Relaxed crystal structures

InGa3As4 (P-43m), relaxed in HSEsol:
{"group": "P-43m", "cell": {"a": 5.735}, "sites": [["Ga", "3c", 0, 0.5, 0.5], ["In", "1a", 0, 0, 0], ["As", "4e", 0.2593, 0.2593, 0.2593]]}

Ga3AlSb4 (P-43m), relaxed in r2SCAN:
{"group": "P-43m", "cell": {"a": 6.145}, "sites": [["Ga", "3c", 0, 0.5, 0.5], ["Al", "1a", 0, 0, 0], ["Sb", "4e", 0.2506, 0.2506, 0.2506]]}
